Relaxed structures from a DFT study of the gas-phase oxidative addition Rh(CH2CHCH2)(CO)2 + CH3CH2I → Rh(CH2CHCH2)(C2H5)I(CO)2

They can include metastable forms and fragments. Learned potentials proposed many of the starting structures.

A free molecule (7 C, 10 H, 1 I, 2 O and 1 Rh atoms, singlet), relaxed in ωB97X-D3(BJ):
21
pbc="F F F"
Rh -0.281 -0.628 -0.577
C 1.539 -0.106 0.364
H 1.486 -0.541 1.374
H 2.326 -0.664 -0.162
C 1.897 1.376 0.41
H 1.155 1.989 0.946
H 2.003 1.807 -0.599
H 2.862 1.523 0.925
C -1.395 -1.012 1.297
H -2.368 -1.392 0.977
H -0.888 -1.608 2.059
C -1.075 0.355 1.187
H -0.293 0.752 1.836
C -1.45 1.113 0.049
H -1.017 2.108 -0.073
H -2.439 0.982 -0.399
C 0.633 -0.014 -2.142
O 1.205 0.342 -3.054
C -1.867 -1.397 -1.571
O -2.709 -1.884 -2.148
I 0.675 -3.102 -0.698
